Relaxed structures from a DFT study of these cases:
- an O vacancy with added F near the interface of amorphous HfO2 on amorphous In3GaZn2O8
- an O vacancy near the interface of amorphous HfO2 on amorphous In3GaZn2O8

They can include metastable forms and reference structures, such as a clean host or a free molecule. Learned potentials proposed many of the starting structures, and made any amorphous part.

A periodic cell (Ga10Hf40In30O159Zn20, charge +2), relaxed in r2SCAN:
259
Lattice="11 0 0 0 11 0 0 0 26.6804" pbc="T T T"
O 4.372 5.711 0.304
In 1.713 9.188 0.283
O 4.317 0.115 0.588
O 3.485 8.248 0.674
Ga 0.933 4.143 0.755
O 10.569 5.464 0.979
Zn 4.897 1.879 1.124
In 9.75 2.028 1.064
O 0.294 7.87 1.167
O 7.503 10.069 1.161
O 7.031 5.241 1.379
Zn 6.81 7.256 1.414
O 8.746 7.423 1.564
In 9.62 9.461 1.705
O 0.762 10.319 1.848
O 0.604 2.739 2.005
O 1.985 5.111 1.986
In 4.697 9.562 1.971
In 3.671 6.518 2.065
O 9.27 0.499 2.442
O 6.424 2.251 2.435
Zn 5.892 4.095 2.377
In 8.869 5.356 2.352
Ga 0.719 6.488 2.397
Zn 7.244 0.436 2.473
In 1.778 1.047 2.465
O 3.537 2.201 2.575
O 5.363 7.672 2.72
O 9.117 3.283 2.772
O 3.074 10.427 3.145
O 2.116 7.393 3.222
Zn 3.055 3.888 3.388
O 4.645 5.063 3.429
O 5.752 10.673 3.507
O 10.507 5.967 3.688
In 1.461 9.227 3.754
O 10.217 9.157 3.834
Zn 4.282 0.869 3.94
Zn 7.707 2.549 3.967
In 10.966 3.57 4.05
O 7.878 5.671 4.246
O 0.641 1.352 4.31
In 9.89 0.173 4.545
In 5.736 6.616 4.659
In 9.199 7.435 4.675
O 1.839 4.051 4.824
O 7.241 8.146 4.813
O 7.928 0.725 4.87
In 6.588 9.956 5.362
O 3.456 1.396 5.537
O 3.804 6.964 5.65
O 7.001 3.141 5.671
O 9.724 3.677 5.66
O 1.785 9.298 5.793
Ga 8.032 4.707 5.884
In 1.504 1.172 6.293
In 2.588 5.338 6.291
O 4.699 9.761 6.332
O 6.282 5.562 6.368
O 10.617 0.071 6.517
Ga 3.321 8.505 6.541
O 9.843 7.987 6.55
Zn 5.459 3.623 6.904
Ga 4.221 0.453 6.959
In 7.59 1.476 6.954
Zn 0.277 9.188 7.022
O 7.459 10.401 7.195
O 5.541 1.609 7.425
O 3.8 4.286 7.537
O 8.789 5.352 7.46
O 0.956 5.58 7.486
In 10.54 4.012 7.697
O 2.683 0.306 7.918
O 0.816 2.29 7.944
Ga 9.106 7.092 7.949
O 9.045 2.355 8.077
Zn 6.318 6.096 8.192
O 2.816 8.109 8.267
In 10.258 0.6 8.58
O 7.494 7.6 8.736
O 6.311 4.106 8.799
O 0.459 9.794 8.871
Zn 1.436 6.75 9.004
In 6.999 9.713 9.099
O 10.376 7.054 9.288
Zn 2.084 1.968 9.392
Zn 5.401 1.338 9.457
In 2.6 9.802 9.543
In 4.295 4.478 9.601
O 4.949 10.402 9.577
O 7.27 1.216 9.698
O 9.023 10.052 9.734
In 7.988 3.382 9.765
O 10.019 4.262 9.807
O 5.252 6.446 9.843
O 3.956 2.455 9.888
O 2.623 5.672 10.244
Ga 10.477 8.821 10.269
O 10.405 1.225 10.526
O 2.291 0.47 10.749
O 1.309 8.048 10.703
Ga 9.776 5.929 10.786
In 6.99 7.091 11.012
In 3.745 7.208 11.131
O 1.63 2.976 11.203
O 7.979 5.279 11.165
O 6.625 9.119 11.169
In 8.503 0.584 11.264
O 9.14 7.68 11.343
In 10.58 3.053 11.603
O 3.521 9.175 11.595
Ga 5.127 10.142 11.564
Zn 0.74 0.398 11.849
O 8.469 2.709 11.772
In 3.545 1.929 11.94
O 4.05 4.094 12.076
In 2.015 4.806 12.113
O 10.783 9.708 12.084
O 5.422 0.902 12.225
O 10.852 5.262 12.179
O 5.387 6.781 12.554
In 1.33 8.366 12.79
Zn 8.033 4.237 12.899
In 9.119 8.809 13.119
O 8.057 10.711 13.053
O 10.797 1.518 13.155
O 2.586 6.614 13.182
Ga 4.978 5.114 13.259
O 2.597 0.999 13.576
O 5.19 9.858 13.668
O 6.386 4.104 13.801
O 10.704 7.525 13.883
O 1.214 3.943 13.958
Zn 5.864 8.06 14.001
O 7.715 7.712 14.089
Hf 6.356 0.413 14.215
Zn 3.368 10.367 14.33
O 9.188 4.608 14.404
Hf 10.964 5.61 14.373
Zn 9.765 0.718 14.673
Hf 1.167 2.044 14.677
O 2.226 8.773 14.691
O 4.307 5.296 14.997
O 5.198 1.929 15.088
Hf 3.147 6.994 15.343
O 8.075 0.425 15.412
O 0.47 10.945 15.38
Zn 8.279 6.721 15.58
O 10.415 2.422 15.661
O 4.9 7.979 15.694
Hf 5.807 3.898 15.764
O 1.49 5.929 15.82
O 2.461 2.368 16.212
O 5.845 10.738 16.166
O 9.999 5.962 16.254
O 3.108 10.699 16.298
O 7.473 2.805 16.38
Hf 9.243 3.866 16.4
O 6.94 5.449 16.392
Hf 1.346 9.733 16.646
Hf 4.326 1.189 16.814
O 7.651 7.951 17.067
Hf 5.827 8.938 17.218
Hf 7.793 0.917 17.321
O 2.523 7.816 17.31
O 4.63 3.429 17.352
O 10.811 8.286 17.387
O 0.158 4.112 17.563
Hf 0.654 6.415 17.634
O 9.494 10.664 17.678
Hf 2.034 3.311 17.892
O 9.25 2.065 18.243
O 8.645 4.639 18.2
O 5.915 1.258 18.262
Hf 7.071 5.993 18.36
O 5.316 7.355 18.43
Hf 9.053 8.789 18.353
O 1.292 10.654 18.477
O 4.513 9.886 18.56
O 7.246 10.04 18.559
O 3.35 1.859 18.658
O 2.205 5.175 18.71
O 0.881 2.139 19.118
Hf 10.488 0.55 19.225
Hf 3.598 8.134 19.313
Hf 5.212 2.948 19.387
Hf 10.083 3.666 19.38
O 6.058 4.732 19.413
O 10.703 5.868 19.484
O 8.362 7.146 19.474
O 1.495 7.715 19.75
Hf 2.506 0.625 20.059
O 9.992 9.438 20.067
Hf 5.97 10.742 20.077
O 6.81 2.237 20.417
Hf 1.557 5.771 20.615
O 3.65 6.583 20.643
O 4.493 1.012 20.719
O 9.798 1.935 20.703
O 8.734 4.471 20.698
O 2.758 9.677 20.745
O 5.184 9.07 20.947
O 0.646 0.163 20.993
O 0.483 4.006 21.021
O 4.294 3.635 21.11
Hf 9.356 6.31 21.098
Hf 0.75 9.053 21.206
O 7.388 10.671 21.483
O 2.285 1.896 21.703
Hf 7.485 3.393 21.809
O 0.143 6.965 21.893
Hf 0.3 2.156 22.035
O 8.069 7.561 22.031
Hf 4.412 5.439 22.156
O 6.447 5.096 22.341
O 2.301 5.577 22.51
Hf 4.098 2.114 22.617
Hf 3.995 9.077 22.573
Hf 8.316 9.447 22.622
O 2.031 8.521 22.842
O 10.31 9.387 22.883
O 4.275 0.013 23.137
O 8.936 5.367 23.057
O 6.182 2.261 23.154
O 8.819 2.662 23.228
O 4.884 7.251 23.232
O 4.09 4.002 23.608
O 0.398 0.779 23.656
Hf 7.287 6.451 23.704
O 0.38 3.286 23.803
Hf 1.368 6.809 23.798
O 7.304 8.496 24.178
O 8.574 10.832 24.328
Hf 7.487 1.623 24.462
O 3.154 1.834 24.556
Hf 9.675 4.186 24.57
Hf 10.675 10.225 24.742
O 3.979 9.112 24.777
O 10.968 5.832 24.912
O 5.844 5.69 24.991
O 2.85 6.239 25.021
Hf 3.968 0.066 25.221
Hf 1.078 1.934 25.218
O 0.585 8.345 25.242
O 6.174 0.266 25.332
O 8.465 5.971 25.492
Hf 4.55 7.281 25.519
Hf 3.877 4.258 25.578
O 8.114 3.076 25.705
O 1.885 10.847 25.667
Hf 7.317 9.659 25.887
O 9.345 9.071 26.138
O 10.533 0.748 26.194
O 10.671 3.273 26.246
O 2.219 3.42 26.325
Zn 6.841 4.525 26.269
Hf 10.06 7.053 26.312
O 5.292 3.134 26.414
O 6.085 8.211 26.559

A periodic cell (Ga10Hf40In30O159Zn20), relaxed in r2SCAN:
259
Lattice="11 0 0 0 11 0 0 0 26.6804" pbc="T T T"
O 4.365 5.674 0.282
In 1.743 9.176 0.304
O 4.293 0.099 0.568
O 3.526 8.221 0.65
Ga 0.919 4.116 0.753
O 10.565 5.438 0.953
Zn 4.891 1.874 1.111
In 9.737 1.991 1.068
O 0.334 7.824 1.14
O 7.465 10.015 1.153
O 7.017 5.223 1.381
Zn 6.832 7.254 1.409
O 8.773 7.395 1.507
In 9.657 9.424 1.728
O 0.777 10.293 1.823
O 0.59 2.707 1.971
O 1.99 5.083 1.986
In 4.711 9.56 1.99
In 3.697 6.487 2.059
In 8.876 5.333 2.34
O 9.275 0.443 2.444
O 6.401 2.22 2.429
Ga 0.744 6.476 2.402
Zn 7.264 0.404 2.458
In 1.765 1.019 2.482
O 3.525 2.196 2.549
Zn 5.928 4.079 2.456
O 5.388 7.654 2.708
O 9.112 3.264 2.788
O 2.156 7.372 3.219
O 3.093 10.41 3.175
Zn 3.042 3.866 3.403
O 4.636 5.051 3.454
O 5.783 10.655 3.522
O 10.531 5.925 3.679
O 10.285 9.103 3.849
Zn 4.333 0.901 3.893
In 1.53 9.189 3.869
Zn 7.715 2.489 3.959
In 10.95 3.578 4.052
O 7.886 5.663 4.231
O 0.635 1.401 4.315
In 9.938 0.128 4.565
In 5.75 6.605 4.668
In 9.227 7.421 4.695
O 7.971 0.707 4.898
O 1.849 3.972 4.883
O 7.251 8.112 4.881
In 6.627 9.948 5.388
O 3.504 1.425 5.498
O 7.017 3.122 5.659
O 9.744 3.732 5.706
O 3.862 6.924 5.754
Ga 8.043 4.698 5.87
O 1.861 9.122 5.923
In 1.535 1.381 6.273
In 2.604 5.305 6.304
O 6.283 5.506 6.361
O 4.74 9.749 6.41
O 10.718 0.113 6.55
O 9.85 8.039 6.572
Ga 3.42 8.447 6.678
Ga 4.238 0.47 6.908
In 7.622 1.479 6.942
Zn 5.463 3.604 6.875
Zn 0.298 9.225 7.038
O 7.507 10.406 7.231
O 5.566 1.597 7.441
O 8.748 5.402 7.477
O 0.966 5.622 7.488
O 3.791 4.21 7.551
In 10.518 4.066 7.718
O 2.697 0.412 7.882
O 0.827 2.381 7.979
Ga 9.093 7.15 7.951
O 9.05 2.358 8.112
Zn 6.444 6.051 8.168
O 3.003 8.11 8.493
In 10.3 0.618 8.588
O 6.345 4.061 8.801
O 7.496 7.638 8.766
O 0.525 9.788 8.92
Zn 1.369 6.723 9.033
In 7.028 9.759 9.13
O 10.35 7.069 9.298
Zn 5.413 1.344 9.446
Zn 2.088 2.087 9.421
In 2.635 9.985 9.486
In 4.35 4.458 9.589
O 4.907 10.421 9.62
O 7.273 1.165 9.752
In 8.007 3.36 9.789
O 10.019 4.286 9.832
O 5.332 6.4 9.776
O 9.075 10.058 9.765
O 3.983 2.46 9.928
O 2.671 5.66 10.201
Ga 10.508 8.815 10.299
O 10.436 1.261 10.535
In 3.741 7.398 10.635
O 2.293 0.55 10.774
Ga 9.769 5.952 10.807
O 1.268 7.908 10.757
In 6.979 7.107 11.041
O 1.641 3.037 11.213
O 7.973 5.296 11.183
O 6.585 9.129 11.164
In 8.557 0.589 11.289
O 9.134 7.697 11.367
In 10.603 3.088 11.641
O 3.461 9.174 11.605
Ga 5.089 10.152 11.593
O 8.488 2.719 11.8
Zn 0.747 0.404 11.862
In 3.556 1.968 11.976
O 4.046 4.104 12.101
In 2.044 4.88 12.084
O 10.826 9.704 12.094
O 10.864 5.29 12.188
O 5.417 0.912 12.257
O 5.255 6.841 12.475
In 1.379 8.359 12.799
Zn 8.079 4.275 12.915
In 9.135 8.809 13.143
O 8.065 10.696 13.059
O 10.788 1.512 13.164
Ga 4.987 5.177 13.218
O 2.27 6.502 13.445
O 2.599 1.001 13.589
O 5.175 9.859 13.661
O 6.405 4.174 13.77
O 1.21 3.915 13.943
O 10.697 7.588 13.947
O 7.677 7.687 14.039
Zn 5.816 8.039 13.957
Hf 6.357 0.41 14.204
O 9.261 4.654 14.393
Hf 0.078 5.668 14.379
Zn 3.371 10.375 14.351
Zn 9.769 0.71 14.688
Hf 1.165 2.054 14.675
O 2.249 8.781 14.723
O 4.333 5.319 14.979
O 5.223 1.95 15.063
O 8.072 0.422 15.412
Hf 3.129 6.966 15.379
O 0.464 10.934 15.379
Zn 8.314 6.73 15.534
O 10.414 2.41 15.676
Hf 5.83 3.918 15.727
O 4.893 7.98 15.679
O 1.536 5.84 15.938
O 5.825 10.745 16.145
O 2.47 2.394 16.201
O 7.502 2.823 16.347
O 10.039 5.995 16.254
O 3.103 10.736 16.31
Hf 9.272 3.899 16.369
O 6.97 5.462 16.361
Hf 1.355 9.735 16.638
Hf 4.335 1.226 16.794
O 7.658 7.961 17.036
Hf 5.824 8.939 17.19
Hf 7.798 0.938 17.313
O 4.663 3.435 17.32
O 2.523 7.825 17.327
O 10.816 8.306 17.391
O 0.141 4.103 17.573
Hf 0.649 6.436 17.674
O 9.495 10.673 17.664
Hf 2.018 3.323 17.884
O 5.92 1.269 18.245
O 8.649 4.644 18.174
O 9.237 2.058 18.259
Hf 7.086 6.002 18.33
Hf 9.047 8.8 18.337
O 5.323 7.36 18.41
O 4.519 9.881 18.546
O 7.245 10.046 18.536
O 1.295 10.658 18.47
O 3.355 1.883 18.646
O 2.207 5.161 18.733
O 0.88 2.134 19.107
Hf 10.488 0.545 19.221
Hf 3.606 8.133 19.312
Hf 5.221 2.965 19.372
Hf 10.072 3.659 19.375
O 6.047 4.755 19.371
O 10.697 5.861 19.485
O 8.37 7.152 19.455
O 1.488 7.703 19.741
Hf 2.508 0.629 20.038
O 9.992 9.447 20.052
Hf 5.961 10.727 20.058
O 6.815 2.267 20.404
Hf 1.552 5.762 20.625
O 3.65 6.583 20.64
O 4.498 1.004 20.698
O 9.799 1.925 20.699
O 8.712 4.473 20.664
O 2.757 9.675 20.724
O 5.178 9.054 20.924
O 0.654 0.157 20.979
O 0.47 4.003 21.013
O 4.297 3.634 21.091
Hf 9.35 6.303 21.097
Hf 0.752 9.052 21.199
O 7.385 10.656 21.456
O 2.288 1.898 21.678
Hf 7.496 3.398 21.818
O 0.138 6.957 21.886
Hf 0.3 2.145 22.031
O 8.081 7.562 22.018
Hf 4.412 5.432 22.154
O 6.444 5.093 22.324
O 2.3 5.569 22.503
Hf 4.098 2.102 22.604
Hf 3.999 9.063 22.568
Hf 8.331 9.454 22.613
O 2.038 8.511 22.821
O 10.327 9.382 22.863
O 8.917 5.338 23.024
O 4.274 0.001 23.116
O 6.181 2.247 23.131
O 8.827 2.634 23.211
O 4.897 7.242 23.212
O 0.402 0.771 23.628
O 4.081 3.985 23.583
Hf 7.284 6.452 23.706
O 0.378 3.281 23.779
Hf 1.364 6.804 23.803
O 7.311 8.501 24.141
O 8.579 10.83 24.308
Hf 7.475 1.613 24.456
O 3.149 1.818 24.533
Hf 9.664 4.177 24.564
Hf 10.71 10.208 24.744
O 3.997 9.096 24.755
O 10.962 5.816 24.886
O 5.834 5.665 24.966
O 2.853 6.226 24.996
Hf 3.958 0.05 25.212
Hf 1.061 1.93 25.201
O 0.603 8.321 25.229
O 6.176 0.242 25.312
O 8.465 5.981 25.452
Hf 4.553 7.264 25.523
O 8.08 3.111 25.643
Hf 3.87 4.231 25.559
O 1.875 10.798 25.607
Hf 7.335 9.642 25.878
O 9.363 9.064 26.109
O 10.551 0.734 26.155
O 10.653 3.253 26.212
O 5.282 3.081 26.345
O 2.202 3.416 26.295
Zn 6.801 4.508 26.283
Hf 10.069 7.044 26.306
O 6.14 8.14 26.49

A periodic cell (Ga10Hf40In30O159Zn20, charge +2), relaxed in r2SCAN:
259
Lattice="11 0 0 0 11 0 0 0 26.6804" pbc="T T T"
O 4.381 5.697 0.301
In 1.789 9.175 0.25
O 4.139 0.197 0.578
O 3.582 8.276 0.664
Ga 0.943 4.142 0.75
O 10.569 5.47 0.976
Zn 4.904 1.893 1.115
In 9.771 2.007 1.065
O 0.368 7.849 1.149
O 6.896 10.057 1.161
O 7.067 5.247 1.387
Zn 6.851 7.281 1.441
O 8.789 7.46 1.645
In 9.815 9.39 1.74
O 0.854 10.304 1.835
In 4.838 9.642 1.934
O 0.635 2.714 1.99
O 2.007 5.114 1.971
In 3.719 6.549 2.057
O 9.208 0.356 2.322
In 1.867 1.042 2.422
O 6.462 2.263 2.4
Zn 5.919 4.103 2.39
In 8.899 5.331 2.364
Ga 0.76 6.481 2.41
Zn 7.233 0.412 2.482
O 3.587 2.235 2.608
O 5.4 7.693 2.729
O 9.153 3.235 2.773
O 3.157 10.441 3.148
O 2.16 7.383 3.227
Zn 3.074 3.926 3.381
O 4.673 5.084 3.426
O 5.779 10.729 3.619
O 10.54 5.952 3.686
In 1.586 9.234 3.786
O 10.329 9.142 3.862
Zn 4.306 0.904 3.984
Zn 7.712 2.533 3.957
In 0.001 3.531 4.054
O 7.91 5.664 4.243
O 0.672 1.318 4.279
In 9.935 0.144 4.532
In 5.764 6.63 4.658
In 9.239 7.426 4.668
O 1.862 4.05 4.823
O 7.287 8.15 4.821
O 8.007 0.738 4.861
In 6.62 9.951 5.397
O 3.468 1.395 5.581
O 7.018 3.139 5.66
O 9.752 3.674 5.657
O 3.834 6.965 5.669
O 1.841 9.301 5.829
Ga 8.056 4.702 5.88
In 1.523 1.156 6.303
In 2.611 5.336 6.295
O 6.308 5.561 6.361
O 4.744 9.748 6.399
O 10.649 0.062 6.517
O 9.873 7.979 6.548
Ga 3.367 8.494 6.588
In 7.626 1.484 6.94
Zn 5.481 3.618 6.906
Ga 4.245 0.445 6.995
Zn 0.303 9.179 7.024
O 7.519 10.412 7.204
O 5.577 1.605 7.427
O 3.824 4.285 7.54
O 8.811 5.348 7.456
O 0.979 5.578 7.489
In 10.563 4.01 7.697
O 2.701 0.303 7.945
O 0.835 2.287 7.945
Ga 9.123 7.09 7.945
O 9.07 2.356 8.078
Zn 6.336 6.095 8.187
O 2.847 8.095 8.306
In 10.275 0.594 8.581
O 7.511 7.603 8.729
O 6.331 4.105 8.798
O 0.476 9.787 8.875
Zn 1.448 6.744 9.012
In 7.021 9.719 9.101
O 10.39 7.053 9.288
Zn 2.102 1.963 9.396
Zn 5.432 1.35 9.467
In 4.313 4.476 9.604
In 2.61 9.803 9.559
O 4.979 10.413 9.577
O 7.298 1.22 9.708
O 9.042 10.052 9.742
In 8.008 3.381 9.765
O 10.037 4.263 9.807
O 5.27 6.443 9.839
O 3.975 2.454 9.891
O 2.638 5.668 10.248
Ga 10.49 8.818 10.274
O 10.427 1.226 10.527
O 1.317 8.043 10.716
O 2.305 0.472 10.762
Ga 9.79 5.929 10.787
In 7.003 7.091 11.01
In 3.757 7.211 11.119
O 1.647 2.979 11.205
O 7.993 5.279 11.163
O 6.644 9.118 11.172
In 8.527 0.588 11.273
O 9.153 7.679 11.344
In 10.599 3.055 11.604
O 3.54 9.176 11.586
Ga 5.146 10.145 11.562
O 8.489 2.713 11.774
Zn 0.753 0.397 11.858
In 3.558 1.931 11.946
O 4.062 4.095 12.078
In 2.029 4.809 12.119
O 10.791 9.709 12.09
O 5.435 0.905 12.228
O 10.866 5.265 12.181
O 5.394 6.784 12.549
In 1.333 8.361 12.798
Zn 8.042 4.237 12.898
In 9.123 8.809 13.12
O 8.069 10.715 13.059
O 10.802 1.518 13.156
O 2.594 6.615 13.191
Ga 4.989 5.119 13.258
O 2.604 1 13.581
O 5.195 9.86 13.667
O 6.396 4.106 13.8
O 10.706 7.525 13.889
O 1.22 3.942 13.96
Zn 5.867 8.061 14.001
O 7.718 7.713 14.088
Hf 6.361 0.416 14.218
Zn 3.374 10.368 14.333
O 9.194 4.609 14.405
Hf 10.969 5.608 14.376
Zn 9.765 0.72 14.672
Hf 1.169 2.044 14.68
O 2.23 8.775 14.695
O 4.313 5.299 14.996
O 5.201 1.931 15.086
Hf 3.151 6.993 15.345
O 8.076 0.426 15.417
O 0.469 10.946 15.381
Zn 8.284 6.727 15.582
O 10.417 2.425 15.662
O 4.901 7.982 15.694
Hf 5.811 3.899 15.762
O 1.493 5.929 15.825
O 2.46 2.373 16.214
O 5.844 10.74 16.167
O 10.001 5.965 16.257
O 3.107 10.703 16.299
O 7.475 2.806 16.38
Hf 9.243 3.868 16.402
O 6.945 5.451 16.389
Hf 1.347 9.734 16.646
Hf 4.326 1.194 16.813
O 7.649 7.954 17.07
Hf 5.825 8.942 17.221
Hf 7.793 0.919 17.324
O 4.632 3.429 17.347
O 2.522 7.819 17.315
O 10.809 8.289 17.39
O 0.154 4.115 17.567
Hf 0.65 6.417 17.637
O 9.492 10.664 17.683
Hf 2.031 3.314 17.895
O 9.25 2.067 18.242
O 8.641 4.641 18.202
O 5.915 1.26 18.262
Hf 7.068 5.999 18.356
O 5.311 7.359 18.43
Hf 9.052 8.789 18.36
O 1.292 10.654 18.477
O 4.507 9.889 18.563
O 7.243 10.041 18.561
O 3.349 1.862 18.656
O 2.202 5.179 18.713
O 0.878 2.139 19.118
Hf 10.488 0.552 19.226
Hf 3.591 8.137 19.31
Hf 5.212 2.953 19.382
Hf 10.077 3.67 19.382
O 6.048 4.741 19.402
O 10.696 5.874 19.486
O 8.355 7.148 19.479
O 1.488 7.72 19.756
Hf 2.505 0.622 20.053
O 9.987 9.438 20.078
Hf 5.969 10.745 20.079
O 6.809 2.255 20.416
Hf 1.549 5.777 20.616
O 4.493 1.018 20.712
O 9.796 1.935 20.701
O 8.734 4.474 20.705
O 3.644 6.593 20.651
O 2.757 9.675 20.752
O 0.646 0.163 20.992
O 0.479 4.011 21.018
O 5.189 9.075 20.952
O 4.288 3.641 21.099
Hf 9.345 6.316 21.105
Hf 0.748 9.056 21.218
O 7.389 10.695 21.481
O 2.279 1.9 21.69
Hf 7.475 3.406 21.817
O 0.133 6.97 21.9
Hf 0.297 2.161 22.026
O 8.076 7.579 22.037
Hf 4.409 5.438 22.151
O 6.442 5.117 22.318
O 2.291 5.583 22.509
Hf 4.09 2.115 22.602
Hf 4 9.074 22.575
Hf 8.326 9.471 22.616
O 2.033 8.518 22.859
O 10.319 9.405 22.896
O 4.254 0.012 23.119
O 8.906 5.373 23.069
O 6.166 2.268 23.152
O 8.8 2.664 23.235
O 4.909 7.248 23.238
O 0.368 0.801 23.65
O 4.062 3.996 23.588
Hf 7.256 6.477 23.709
O 0.366 3.301 23.796
Hf 1.36 6.804 23.8
O 7.291 8.545 24.144
O 8.571 10.847 24.358
Hf 7.461 1.629 24.474
O 3.131 1.834 24.539
Hf 9.657 4.188 24.569
O 4.008 9.11 24.785
Hf 10.685 10.25 24.755
O 10.958 5.828 24.921
O 5.818 5.623 24.953
O 2.845 6.242 25.02
Hf 3.95 0.075 25.206
Hf 1.072 1.958 25.201
O 6.14 0.257 25.318
O 0.523 8.338 25.253
O 8.454 6.015 25.497
Hf 4.566 7.267 25.517
Hf 3.893 4.253 25.561
O 1.838 10.792 25.577
O 8.111 3.087 25.706
Hf 7.293 9.642 25.895
O 10.562 0.767 26.205
O 10.669 3.286 26.246
O 2.226 3.423 26.316
Zn 6.836 4.539 26.277
Hf 10.06 7.047 26.317
O 9.306 9.141 26.267
O 5.306 3.116 26.38
O 6.229 8.015 26.433
